Orthorhombic Tl5P3S3 from first principles

This crystal was modelled from In5P3S3 (Pmm2; itself a constructed crystal) by replacing In by Tl.

How was it computed?
Our DFT code relaxed the cell in r2SCAN, with our DFT code's soft PAW datasets, plane waves to 500 eV, Gaussian smearing of 0.02 eV. That geometry also served for the hybrid HSE06 (PySCF). A copy was also relaxed with PBEsol (our DFT code) and the machine-learned potential PET-OMat-S.

Computing times, on virtual CPUs of a shared AMD EPYC server
Method | k-points | One run
r2SCAN (our DFT code) | 6×2×4 | 73 s on 1 CPU
PBEsol (our DFT code) | 6×2×4 | 42 s on 1 CPU
MS1 (VASP) | 6×2×4 | not given
rSCAN (VASP) | 6×2×4 | not given
B1WC (VASP) | 3×1×2 | not given
HSE06 (PySCF) | 3×1×2 | not given
PET-OMat-S | n/a | under 1 s on 1 CPU
One run is the wall time to compute the 11-atom cell from scratch, at fixed geometry with those k-points, plus any analysis of its bands, orbitals and charges, which differs between methods.

Spin-orbit coupling is left out of the properties listed below, though the crystal holds Tl. The formation energy's elemental references include orthorhombic P and the S8 molecule. A review of the runs doubts the band gap from B1WC (VASP), as the run may have ended in a false, metastable or unconverged electronic or spin state.

Where are the atoms?
The crystal is orthorhombic (Pmm2). Its primitive cell in fractional coordinates:
a, b, c = 4.202, 12.586, 5.961 Å; α, β, γ = 90°, 90°, 90°
P 0.5 0 0.2557
P 0 0.1729 0.7603
P 0 0.8271 0.7603
S 0 0.5 0.7558
S 0.5 0.3443 0.2748
S 0.5 0.6557 0.2748
Tl 0 0 0.9993
Tl 0 0.3444 0.0087
Tl 0 0.6556 0.0087
Tl 0.5 0.1704 0.5048
Tl 0.5 0.8296 0.5048

What does the calculation predict?
Method | Band gap (eV) | Formation energy (eV/atom) | Volume per atom (Å³) | Bulk modulus (GPa)
r2SCAN | 0.00 | 0.012 | 28.65 | n/a
HSE06 | 0.27 | n/a | n/a | n/a
PBEsol | 0.00 | 0.092 | 28.01 | n/a
PET-OMat-S | n/a | 0.089 | 29.91 | 26

It has no band gap in r2SCAN.

What is known of its stability?
At 0 K, r2SCAN finds a vibration that is very soft or unstable.